Relaxed point defects in V3Fe3Si2 (R32)

Each is one defect in a periodic cell, named by the atoms that it adds and removes. Nearby atoms may have rearranged, and its site needn't be the most stable one. Unless it was free, the lattice is the bulk crystal's, which may come from another functional.

One V vacancy (Fe36Si24V35, net moment 0.6 μB), relaxed in r2SCAN:
95
Lattice="-3.2028 -5.5407 -7.9646 3.197 5.5441 -7.9646 9.6884 -5.5936 23.8985" pbc="T T T"
Fe -0.809 -1.407 -11.934
Fe 1.61 -0.026 -11.916
Si 0.021 -0.048 -9.993
Fe -0.808 -2.322 -9.266
Fe 2.403 0.434 -9.271
Fe 2.388 3.258 -9.285
V -2.408 -4.192 -7.958
V 0.791 -1.387 -7.92
Si 3.22 1.827 -7.351
Si 0.044 -3.782 -7.336
Fe 2.406 -0.44 -6.631
V -1.564 -3.714 -5.306
V 0.786 -2.362 -5.303
V 4.003 0.478 -5.292
V 1.634 1.841 -5.322
V 3.994 3.189 -5.3
Si 3.232 -1.876 -4.698
Fe 2.429 -4.151 -3.973
Fe 1.621 -0.006 -3.991
Si -0.012 -3.712 -3.251
Si 3.182 1.823 -3.263
V 1.65 -1.868 -2.665
V 4 -0.494 -2.668
V 4.008 -3.212 -2.635
V 4.861 3.586 -2.582
Si 0.002 -0.018 -2.046
Fe 2.372 0.439 -1.366
Fe 1.648 -3.691 -1.319
Fe 5.655 -2.325 -1.332
Fe 4.858 1.704 -1.224
Si 3.228 -1.797 -0.616
V 1.671 -5.556 -0.008
V 4.027 -4.174 -0.016
V 0.792 -1.36 0.005
Si 6.476 -3.739 0.601
Fe 4.87 -1.718 1.22
Fe 2.417 -3.233 1.31
Fe 5.64 2.305 1.347
Fe 2.394 -0.452 1.369
Si 3.237 -5.534 2.041
Si 6.417 0.007 2.028
V 4.884 -3.63 2.579
V 7.243 -2.341 2.644
V 3.984 0.462 2.7
Si 3.216 -1.88 3.296
Fe 2.444 -6.962 3.982
Fe 4.871 -5.54 3.96
Fe 2.426 -4.158 3.978
Fe 5.634 -1.4 3.977
Si 6.429 -3.714 4.672
V 4.025 -3.236 5.331
V 8.092 -1.882 5.298
V 4.006 -0.513 5.323
Si 3.243 -5.598 5.919
Si 6.448 -0.035 5.923
Fe 5.65 -5.106 6.623
Fe 8.087 -3.725 6.636
Fe 5.652 -2.315 6.639
Fe 8.852 0.417 6.638
Si 3.227 -1.871 7.374
V 4.008 -6.918 7.962
V 8.112 -5.583 7.958
V 4.02 -4.218 7.961
V 7.229 -1.376 7.979
Si 6.464 -3.739 8.58
Fe 5.659 -6.017 9.306
Fe 8.87 -3.281 9.297
Fe 4.873 -1.856 9.298
Fe 8.852 -0.461 9.288
Si 9.663 -5.602 10.017
V 7.245 -5.087 10.635
V 4.897 -3.719 10.623
V 7.245 -2.362 10.621
V 10.44 0.468 10.625
Si 6.48 -7.443 11.235
Si 9.684 -1.899 11.231
Fe 5.662 -9.711 11.949
Fe 4.879 -5.564 11.951
Fe 8.876 -4.187 11.953
Si 6.449 -3.726 12.67
V 8.104 -1.873 13.246
V 7.253 -8.795 13.29
V 7.26 -6.077 13.286
V 10.45 -3.255 13.299
V 10.453 -0.523 13.273
Fe 8.103 -3.733 14.595
Si 6.453 -7.438 15.325
Si 9.645 -1.876 15.321
V 8.118 -5.599 15.921
V 10.466 -4.236 15.94
Fe 8.107 -7.446 17.264
Fe 8.869 -3.278 17.257
Fe 11.307 -1.894 17.259
Si 9.665 -5.599 17.982
Fe 8.875 -6.99 19.918

One Fe vacancy (Fe35Si24V36, net moment 1.9 μB), relaxed in r2SCAN:
95
Lattice="-3.2028 -5.5407 -7.9646 3.197 5.5441 -7.9646 9.6884 -5.5936 23.8985" pbc="T T T"
Fe -0.82 -2.283 -9.285
Fe 2.437 0.463 -9.253
Fe 2.391 3.26 -9.266
V -2.418 -4.196 -7.958
V 0.779 -1.355 -7.952
V 0.787 1.343 -7.949
Si 0.008 -3.714 -7.336
Si 3.222 1.831 -7.348
Fe 2.411 -0.451 -6.631
V 0.79 -2.373 -5.294
V 3.996 0.489 -5.296
V 1.638 1.838 -5.317
V 4.004 3.211 -5.328
V -1.55 -3.902 -5.182
Si 3.233 -1.872 -4.699
Fe 2.45 -4.153 -3.99
Fe -0.799 -1.405 -3.961
Fe 1.644 0.008 -3.974
Si 3.222 1.894 -3.265
Si 0.014 -3.706 -3.223
V 4.868 3.911 -2.798
V 1.664 -1.857 -2.661
V 4.014 -0.481 -2.662
V 4.016 -3.218 -2.646
Si 0.01 -0.018 -2.042
Fe 4.837 1.942 -1.401
Fe 1.666 -3.699 -1.315
Fe 5.639 -2.31 -1.333
Fe 2.42 0.457 -1.328
Si 3.228 -1.853 -0.613
V 1.675 -5.566 -0.003
V 4.032 -4.212 0.004
V 0.801 -1.358 0.014
V 4.871 0.02 -0.04
Si 6.471 -3.753 0.619
Fe 2.422 -3.267 1.313
Fe 4.877 -1.864 1.3
Fe 2.437 -0.453 1.298
Fe 5.62 2.299 1.318
Si 3.226 -5.567 2.05
Si 6.419 -0.023 2.028
V 4.894 -3.732 2.64
V 7.234 -2.371 2.658
V 4.008 0.481 2.672
Si 3.273 -1.879 3.219
Fe 2.437 -6.953 3.983
Fe 4.878 -5.576 3.98
Fe 2.423 -4.131 3.976
Fe 5.648 -1.418 3.98
Si 6.438 -3.734 4.701
V 4.018 -3.204 5.305
V 8.093 -1.889 5.304
V 4.029 -0.491 5.309
Si 3.252 -5.56 5.914
Si 6.454 -0.037 5.926
Fe 5.649 -5.117 6.636
Fe 8.091 -3.731 6.642
Fe 5.639 -2.315 6.641
Fe 8.852 0.41 6.646
Si 3.194 -1.845 7.322
V 8.101 -5.598 7.949
V 4.027 -6.92 7.97
V 4.024 -4.191 7.953
V 7.23 -1.39 7.981
Si 6.462 -3.747 8.581
Fe 5.648 -6.015 9.291
Fe 8.859 -3.306 9.308
Fe 4.858 -1.866 9.289
Fe 8.858 -0.5 9.308
Si 9.624 -5.612 9.991
V 7.233 -5.095 10.642
V 4.882 -3.726 10.609
V 7.242 -2.371 10.63
V 10.446 0.429 10.649
Si 6.469 -7.455 11.23
Si 9.707 -1.958 11.24
Fe 8.861 -6.989 11.927
Fe 4.868 -5.569 11.947
Fe 5.664 -9.726 11.959
Fe 8.855 -4.178 11.971
Si 6.443 -3.734 12.67
V 7.259 -8.798 13.287
V 7.242 -6.089 13.273
V 10.468 -3.267 13.305
V 8.099 -1.889 13.267
V 10.451 -0.545 13.285
Si 9.633 -5.575 13.928
Fe 8.072 -3.737 14.628
Si 6.457 -7.447 15.336
Si 9.647 -1.905 15.325
V 8.108 -5.624 15.962
Fe 8.104 -7.531 17.331
Fe 8.864 -3.296 17.27
Fe 11.289 -1.905 17.251
Si 9.668 -5.618 17.993

One Si vacancy (Fe36Si23V36, net moment 0.1 μB), relaxed in r2SCAN:
95
Lattice="-3.2028 -5.5407 -7.9646 3.197 5.5441 -7.9646 9.6884 -5.5936 23.8985" pbc="T T T"
Si -0.003 -0.017 -10.001
Fe -0.812 -2.299 -9.28
Fe 2.409 0.45 -9.292
Fe 2.404 3.25 -9.286
V 0.779 1.353 -7.964
V 0.784 -1.366 -7.948
Si 0.006 -3.715 -7.354
Si 3.219 1.836 -7.353
Fe 2.405 -0.445 -6.631
V -1.664 -3.814 -5.341
V 0.78 -2.358 -5.315
V 3.996 0.503 -5.302
V 1.632 1.863 -5.325
V 3.934 3.346 -5.331
Si 3.234 -1.87 -4.704
Fe 2.423 -4.151 -3.984
Fe -0.815 -1.416 -3.982
Fe 1.624 0.006 -3.99
Fe -1.554 -5.54 -3.944
Si -0.017 -3.703 -3.284
Si 3.188 1.858 -3.286
V 1.653 -1.864 -2.667
V 4.003 -0.493 -2.654
V 4.84 3.693 -2.665
V 4.024 -3.219 -2.649
Si 0.003 -0.025 -2.038
Fe 1.645 -3.697 -1.327
Fe 5.645 -2.307 -1.325
Fe 2.404 0.45 -1.322
Fe 4.841 1.84 -1.338
Si 3.208 -1.859 -0.617
V 1.664 -5.558 -0.007
V 4.016 -4.198 0.011
V 0.786 -1.333 0.047
V 4.877 -0.015 -0.014
Si 6.463 -3.743 0.611
Fe 2.397 -3.231 1.348
Fe 4.861 -1.863 1.327
Fe 2.447 -0.458 1.297
Fe 5.622 2.284 1.33
Si 6.423 -0.025 2.049
Si 3.22 -5.562 2.052
V 4.881 -3.719 2.649
V 7.239 -2.375 2.662
V 3.991 0.468 2.664
Si 3.227 -1.878 3.266
Fe 2.441 -6.962 3.986
Fe 4.871 -5.566 3.987
Fe 2.408 -4.128 3.979
Fe 5.64 -1.413 3.986
Si 6.438 -3.731 4.708
V 4.016 -3.222 5.325
V 8.097 -1.895 5.31
V 4.02 -0.503 5.316
Si 3.255 -5.579 5.925
Si 6.459 -0.032 5.918
Fe 5.64 -2.314 6.642
Fe 8.85 0.427 6.637
Fe 5.659 -5.124 6.651
Fe 8.085 -3.737 6.655
Si 3.21 -1.865 7.356
V 4.046 -6.922 7.995
V 8.134 -5.611 7.998
V 4.032 -4.208 7.972
V 7.221 -1.372 7.978
Si 6.476 -3.749 8.589
Fe 5.683 -6.001 9.334
Fe 8.861 -3.262 9.278
Fe 4.866 -1.864 9.293
Fe 8.849 -0.47 9.298
V 7.439 -5.137 10.589
V 4.895 -3.73 10.609
V 7.254 -2.375 10.621
V 10.441 0.453 10.638
Si 6.474 -7.45 11.243
Si 9.681 -1.902 11.235
Fe 4.914 -5.579 11.936
Fe 5.666 -9.73 11.959
Fe 8.849 -7.016 11.987
Fe 8.88 -4.16 11.98
Si 6.461 -3.754 12.639
V 7.253 -8.807 13.306
V 7.268 -6.092 13.285
V 10.459 -3.256 13.304
V 8.095 -1.891 13.275
V 10.453 -0.535 13.284
Fe 8.091 -3.738 14.608
Si 6.449 -7.441 15.331
Si 9.657 -1.889 15.33
V 8.109 -5.61 15.933
V 7.242 -9.807 15.973
Fe 11.285 -1.895 17.244
Fe 8.098 -7.46 17.285
Fe 8.861 -3.288 17.263
Si 9.667 -5.596 17.981
